Relaxed structures: GaAs/Al0.8125Ga0.1875As0.4375P0.5625 on GaAs(001)

Each layer is strained to the substrate's lattice, and an alloy is one quasirandom cell.

Bulk Al0.8125Ga0.1875As0.4375P0.5625, strained in its (001) plane (13 Al, 7 As, 3 Ga and 9 P atoms), relaxed in r2SCAN+rVV10:
32
Lattice="7.9917 0 0 0 7.9917 0 0 0 10.8844" pbc="T T T"
Al 3.999 0.004 0.598
Al 4.044 3.991 0.644
Al 0 0.002 0.68
Al 7.942 3.994 0.726
As 2.02 3.989 2.049
As 2.023 0.009 2.052
As 5.972 0.007 2.051
P 5.97 3.986 2.052
Al 5.983 2.045 3.443
Ga 5.945 5.944 3.404
Al 2.047 5.992 3.447
Al 2.007 2.002 3.484
P 4.01 2.012 4.789
P 7.977 2.014 4.788
P 4.01 5.979 4.79
As 7.978 5.981 4.789
Al 7.938 0.041 6.134
Al 4.001 3.996 6.125
Al 4.045 7.99 6.081
Al 7.987 3.958 6.178
As 2.017 0.005 7.466
P 5.97 0.007 7.471
P 2.02 3.987 7.465
P 5.973 3.99 7.468
Al 2.05 2.046 8.84
Al 5.942 2.002 8.796
Ga 2.044 5.943 8.828
Ga 5.95 5.991 8.788
P 4.012 2.013 10.183
As 7.977 2.013 10.176
P 4.011 5.979 10.183
As 7.979 5.979 10.183

A superlattice of the two layers (20 Al, 35 As, 28 Ga and 13 P atoms), relaxed in r2SCAN:
96
Lattice="7.9917 0 0 0 7.9917 0 0 0 33.2796" pbc="T T T"
Ga 4.006 0.003 0.688
Ga 7.981 0.042 0.704
Ga 3.998 3.993 0.699
Ga 7.991 3.953 0.718
As 2.002 0.007 2.102
As 5.989 0.009 2.12
As 2.003 3.989 2.118
As 5.989 3.988 2.122
Ga 2.006 1.995 3.53
Ga 5.986 1.999 3.537
Ga 1.997 5.997 3.518
Ga 5.996 5.994 3.522
As 0.002 1.997 4.939
As 0.001 5.996 4.937
As 3.995 5.996 4.935
As 3.995 1.997 4.953
Ga 0.001 0 6.354
Ga 0.001 3.997 6.353
Ga 3.995 4 6.356
Ga 3.996 7.989 6.358
As 1.997 3.998 7.769
As 5.995 3.998 7.769
As 1.998 7.991 7.769
As 5.995 7.991 7.769
Ga 1.998 1.998 9.182
Ga 5.994 1.998 9.183
Ga 1.997 5.994 9.183
Ga 5.994 5.995 9.185
As 0.001 1.997 10.596
As 3.995 1.997 10.597
As 0.001 5.995 10.596
As 3.994 5.995 10.597
Ga 3.992 0 12.013
Ga 0 3.997 12.006
Ga 3.996 3.996 12.008
Ga 0.003 7.991 12.011
As 1.997 3.997 13.418
As 5.995 3.998 13.416
As 1.996 7.99 13.435
As 5.995 7.99 13.417
Ga 1.993 2.007 14.839
Ga 6 1.998 14.823
Ga 1.997 5.985 14.844
Ga 5.996 5.994 14.831
As 4.005 2.006 16.237
As 7.983 2.006 16.256
As 4.003 5.984 16.257
As 7.985 5.985 16.258
Al 3.998 0.009 17.639
Al 4.036 3.985 17.671
Al 7.95 3.996 17.685
Al 7.991 7.99 17.652
P 5.987 3.983 19.038
As 2.004 0.011 19.057
As 5.989 0.011 19.054
As 2.003 3.985 19.051
Al 5.994 2.048 20.439
Ga 5.954 5.941 20.397
Al 2.038 5.99 20.443
Al 1.996 2.002 20.486
P 4.011 2.013 21.774
P 7.975 2.015 21.794
P 4.01 5.978 21.773
As 7.978 5.979 21.791
Al 7.938 0.04 23.13
Al 4 3.996 23.111
Al 4.045 7.991 23.065
Al 7.987 3.958 23.175
As 2.019 0.005 24.454
P 5.967 0.008 24.457
P 2.022 3.988 24.453
P 5.97 3.99 24.455
Al 2.05 2.047 25.826
Al 5.941 2.002 25.78
Ga 2.044 5.942 25.817
Ga 5.948 5.991 25.772
P 4.013 2.014 27.164
As 7.975 2.015 27.16
P 4.012 5.978 27.167
As 7.976 5.978 27.168
Al -0.001 0.002 28.544
Al 4 0.005 28.458
Al 4.048 3.99 28.509
Al 7.938 3.994 28.595
As 2.027 0.009 29.909
As 5.969 0.009 29.911
As 2.024 3.988 29.906
P 5.967 3.985 29.926
Al 2.011 2.002 31.336
Al 5.98 2.036 31.309
Al 2.058 5.991 31.295
Ga 5.937 5.953 31.268
P 4.002 2.005 32.647
P 7.985 2.006 32.623
As 7.987 5.987 32.625
P 4.004 5.986 32.652
